Relaxed structures: C2/m BiSe2(100) on P4/nmm SrHCl(001)

1 cell of BiSe2(100) on 3 of SrHCl(001), with [010] along [100]; the film is strained by +0.9% and −1.9% in the plane and +0.4% along its normal. The learned potential PET-MAD placed the film on the substrate, for up to three pairs of terminations. DFT then relaxed up to 6 Å on each side of the interface, with the rest of the substrate held and the rest of the film rigid, and the same atoms of each slab alone.

The interface (16 Bi, 18 Cl, 18 H, 32 Se and 18 Sr atoms), relaxed in r2SCAN+rVV10:
102
Lattice="4.0846 0 0 0 12.2537 0 0 0 61.44" pbc="T T F"
Cl 2.045 0.005 6.918
Cl 2.045 4.09 6.918
Cl 2.045 8.174 6.918
Sr 0.003 2.046 8.031
Sr 0.003 6.13 8.031
Sr 0.003 10.215 8.031
H 0.001 0.001 9.435
H 2.04 2.044 9.434
H 0.001 4.086 9.435
H 2.04 6.129 9.434
H 0.001 8.17 9.435
H 2.04 10.213 9.434
Sr 2.041 0.002 10.83
Sr 2.041 4.087 10.83
Sr 2.041 8.171 10.83
Cl 0 2.042 11.882
Cl 0 6.127 11.882
Cl 0 10.211 11.882
Cl 2.042 0 13.938
Cl 2.042 4.085 13.938
Cl 2.042 8.169 13.938
Sr 0 2.042 14.973
Sr 0 6.127 14.973
Sr 0 10.211 14.973
H 0 0 16.381
H 2.042 2.042 16.381
H 0 4.085 16.381
H 2.042 6.127 16.381
H 0 8.169 16.381
H 2.042 10.211 16.381
Sr 2.042 0 17.79
Sr 2.042 4.085 17.79
Sr 2.042 8.169 17.79
Cl 0 2.042 18.824
Cl 0 6.127 18.824
Cl 0 10.211 18.824
Cl 2.042 0 20.881
Cl 2.042 4.085 20.881
Cl 2.042 8.169 20.881
Sr 0 2.047 21.906
Sr 0.001 6.141 21.908
Sr 0.001 10.203 21.941
H 0.001 4.11 23.243
H 2.043 2.048 23.26
H 2.043 6.15 23.295
H 0.001 12.243 23.321
H 0.001 8.17 23.366
H 2.043 10.193 23.373
Sr 2.043 4.098 24.643
Sr 2.043 0.066 24.707
Sr 2.044 8.099 24.793
Cl 0.001 2.151 25.651
Cl 0.003 6.049 25.785
Cl 0.002 10.192 25.815
Se 2.04 0.494 27.95
Se 2.058 8.008 28.358
Bi 4.08 11.021 28.664
Se 2.067 5.071 30.225
Bi 0.015 7.251 30.152
Se 2.056 11.384 30.846
Se 2.083 9.306 31.985
Se 2.082 4.106 32.407
Bi 0.043 2.006 32.891
Se 0.04 6.901 33.507
Bi 0.039 9.583 34.076
Se 2.082 0.284 34.216
Se 0.04 3.284 35.29
Bi 2.083 6.232 35.436
Se 2.083 8.88 36.048
Bi 2.082 1.606 36.608
Se 0.042 11.785 36.957
Se 0.043 6.423 37.615
Se 0.038 4.261 38.581
Se 0.037 11.148 39.233
Bi 2.082 9.078 39.581
Se 2.083 1.796 40.149
Bi 2.082 4.445 40.761
Se 0.04 7.4 40.902
Se 2.082 10.4 41.976
Bi 0.041 1.094 42.122
Se 0.041 3.743 42.733
Bi 0.04 8.722 43.293
Se 2.084 6.648 43.642
Se 2.086 1.286 44.3
Se 2.08 11.377 45.267
Se 2.079 6.01 45.919
Bi 0.04 3.94 46.266
Se 0.041 8.912 46.835
Bi 0.039 11.561 47.447
Se 2.082 2.262 47.587
Se 0.04 5.263 48.661
Bi 2.083 8.21 48.807
Se 2.044 10.884 49.382
Bi 2.101 3.5 50.051
Se 0.052 1.457 50.444
Se 0.056 8.51 50.96
Se 3.54 6.356 51.931
Se 0.069 0.483 52.613
Bi 2.132 10.565 52.769
Se 2.493 3.836 53.365
Bi 1.519 6.142 53.835
Se 0.081 9.97 54.565

The strained slab of C2/m BiSe2(100) alone (16 Bi and 32 Se atoms), relaxed in r2SCAN+rVV10:
48
Lattice="4.0846 0 0 0 12.2537 0 0 0 40.32" pbc="T T F"
Se 0.05 0.931 7.144
Se 2.166 7.867 7.051
Bi 2.081 11.372 7.067
Bi 0.151 7.296 8.873
Se 2.133 5.115 8.999
Se 1.277 11.339 9.621
Se 2.097 9.353 10.65
Se 2.086 4.127 11.169
Bi 0.05 2.052 11.6
Se 0.008 6.933 12.221
Bi 0.044 9.608 12.788
Se 2.087 0.309 12.929
Se 0.044 3.309 14.003
Bi 2.088 6.257 14.149
Se 2.088 8.906 14.76
Bi 2.087 1.631 15.32
Se 0.047 11.81 15.669
Se 0.048 6.448 16.328
Se 0.043 4.286 17.294
Se 0.042 11.173 17.946
Bi 2.087 9.103 18.294
Se 2.088 1.822 18.862
Bi 2.086 4.47 19.474
Se 0.044 7.425 19.614
Se 2.087 10.425 20.688
Bi 0.045 1.119 20.835
Se 0.045 3.768 21.446
Bi 0.044 8.747 22.006
Se 2.089 6.673 22.355
Se 2.09 1.311 23.013
Se 2.085 11.402 23.98
Se 2.084 6.036 24.631
Bi 0.044 3.965 24.979
Se 0.045 8.938 25.548
Bi 0.044 11.586 26.16
Se 2.087 2.287 26.3
Se 0.044 5.288 27.374
Bi 2.088 8.235 27.52
Se 2.048 10.909 28.094
Bi 2.106 3.525 28.764
Se 0.057 1.482 29.157
Se 0.061 8.536 29.672
Se 3.545 6.381 30.644
Se 0.074 0.508 31.326
Bi 2.137 10.59 31.482
Se 2.498 3.861 32.078
Bi 1.524 6.168 32.547
Se 0.086 9.995 33.278
